Relaxed structures: P4/mmm TiAl(101) on P63/mmc Sm(0001)

6 cells of TiAl(101) on 7 of Sm(0001), with [13-1] along [5-4-10]; the film is strained by −1.2% and −2.7% in the plane and +0.8% along its normal. The learned potential PET-MAD placed the film on the substrate, for up to three pairs of terminations. DFT then relaxed up to 6 Å on each side of the interface, with the rest of the substrate held and the rest of the film rigid, and the same atoms of each slab alone.

The interface (30 Al, 28 Sm and 30 Ti atoms), relaxed in r2SCAN+rVV10:
88
Lattice="-1.8157 9.4345 0 -7.2627 -6.2897 0 0 0 34.56" pbc="T T F"
Sm -7.261 -4.201 6.942
Sm -5.445 -1.056 6.942
Sm -1.814 -1.056 6.942
Sm -7.261 2.089 6.942
Sm -3.63 2.089 6.942
Sm -5.445 5.234 6.942
Sm -1.814 5.234 6.942
Sm -5.442 -3.144 9.727
Sm -7.257 0.001 9.727
Sm -3.626 0.001 9.727
Sm -9.073 3.146 9.727
Sm -5.442 3.146 9.727
Sm -1.81 3.146 9.727
Sm -3.626 6.291 9.727
Sm -3.619 -2.14 12.618
Sm -3.617 4.155 12.624
Sm -7.265 -2.124 12.685
Sm -5.411 1.011 12.661
Sm -1.795 1.023 12.656
Sm -7.263 4.155 12.657
Sm -1.794 7.317 12.656
Sm -5.441 -3.116 15.473
Sm -7.2 0.022 15.521
Sm -5.484 3.208 15.525
Sm -3.608 6.253 15.518
Sm -7.246 -6.251 15.563
Sm -3.587 -0.049 15.553
Sm -1.889 3.166 15.559
Al -7.258 -2.763 18.144
Al -7.246 4.53 18.126
Al -1.794 5.601 18.136
Al -3.599 7.776 18.184
Ti -4.484 -2.235 18.306
Ti -0.906 0.941 18.339
Ti -8.131 1.903 18.279
Ti -4.531 5.096 18.317
Ti -6.296 -0.203 18.374
Al -3.611 0.394 18.443
Al -5.427 2.402 18.373
Ti -2.756 3.008 18.411
Ti -5.744 -3.299 20.554
Ti -7.567 -1.204 20.581
Al -4.817 -0.679 20.638
Ti -2.074 -0.148 20.626
Al -6.639 1.421 20.617
Al -1.182 2.477 20.62
Al -8.435 3.523 20.574
Ti -5.737 4.063 20.608
Al -3.012 4.592 20.618
Al -4.817 6.682 20.596
Ti -2.096 7.194 20.571
Ti -3.915 1.959 20.668
Ti -6.905 -4.31 22.934
Al -5.998 -1.689 22.934
Ti -3.274 -1.165 22.934
Al -7.813 0.407 22.934
Ti -5.09 0.931 22.934
Al -2.366 1.455 22.934
Ti -6.905 3.028 22.934
Al -4.182 3.552 22.934
Ti -1.458 4.076 22.934
Al -5.998 5.649 22.934
Ti -3.274 6.173 22.934
Al -2.366 8.793 22.934
Ti -4.465 -2.198 25.238
Ti -6.281 -0.101 25.238
Ti -0.834 0.947 25.238
Ti -8.097 1.995 25.238
Ti -2.65 3.044 25.238
Ti -4.465 5.14 25.238
Al -7.19 -2.722 25.26
Al -3.558 0.423 25.26
Al -5.374 2.519 25.26
Al -7.19 4.616 25.26
Al -1.743 5.664 25.26
Al -3.558 7.76 25.26
Ti -5.658 -3.237 27.536
Ti -7.474 -1.14 27.536
Ti -2.027 -0.092 27.536
Ti -3.843 2.004 27.536
Ti -5.658 4.101 27.536
Ti -2.027 7.246 27.536
Al -4.74 -0.606 27.669
Al -6.555 1.49 27.669
Al -1.108 2.539 27.669
Al -8.371 3.587 27.669
Al -2.924 4.635 27.669
Al -4.74 6.732 27.669

The strained slab of P4/mmm TiAl(101) alone (30 Al and 30 Ti atoms), relaxed in r2SCAN+rVV10:
60
Lattice="-1.8157 9.4345 0 -7.2627 -6.2897 0 0 0 23.04" pbc="T T F"
Al -7.281 -2.793 6.799
Al -3.65 0.352 6.799
Al -5.465 2.449 6.799
Al -7.281 4.545 6.799
Al -1.834 5.594 6.799
Al -3.649 7.69 6.799
Ti -4.549 -2.264 6.935
Ti -6.365 -0.167 6.935
Ti -0.918 0.881 6.936
Ti -8.18 1.93 6.935
Ti -2.734 2.978 6.935
Ti -4.549 5.074 6.935
Ti -5.739 -3.294 9.201
Ti -7.554 -1.198 9.201
Al -4.821 -0.67 9.189
Ti -2.107 -0.15 9.201
Al -6.637 1.427 9.189
Ti -3.923 1.947 9.201
Al -1.19 2.475 9.189
Al -8.453 3.523 9.189
Ti -5.739 4.044 9.201
Al -3.006 4.572 9.189
Al -4.821 6.668 9.189
Ti -2.107 7.188 9.201
Ti -6.92 -4.323 11.52
Al -6.012 -1.702 11.52
Ti -3.289 -1.178 11.52
Al -7.828 0.395 11.52
Ti -5.104 0.919 11.52
Al -2.381 1.443 11.52
Ti -6.92 3.015 11.52
Al -4.197 3.54 11.52
Ti -1.473 4.064 11.52
Al -6.012 5.636 11.52
Ti -3.289 6.16 11.52
Al -2.381 8.781 11.52
Al -7.204 -2.735 13.846
Ti -4.48 -2.21 13.824
Ti -6.296 -0.114 13.824
Al -3.573 0.41 13.846
Ti -0.849 0.934 13.824
Ti -8.111 1.983 13.824
Al -5.389 2.507 13.846
Ti -2.664 3.031 13.824
Al -7.204 4.603 13.846
Ti -4.48 5.128 13.824
Al -1.757 5.651 13.846
Al -3.573 7.748 13.846
Ti -5.673 -3.249 16.122
Ti -7.489 -1.153 16.122
Ti -2.042 -0.105 16.122
Ti -3.857 1.992 16.122
Ti -5.673 4.089 16.122
Ti -2.042 7.233 16.122
Al -4.754 -0.619 16.255
Al -6.57 1.478 16.255
Al -1.123 2.526 16.255
Al -8.386 3.574 16.255
Al -2.939 4.623 16.255
Al -4.754 6.719 16.255
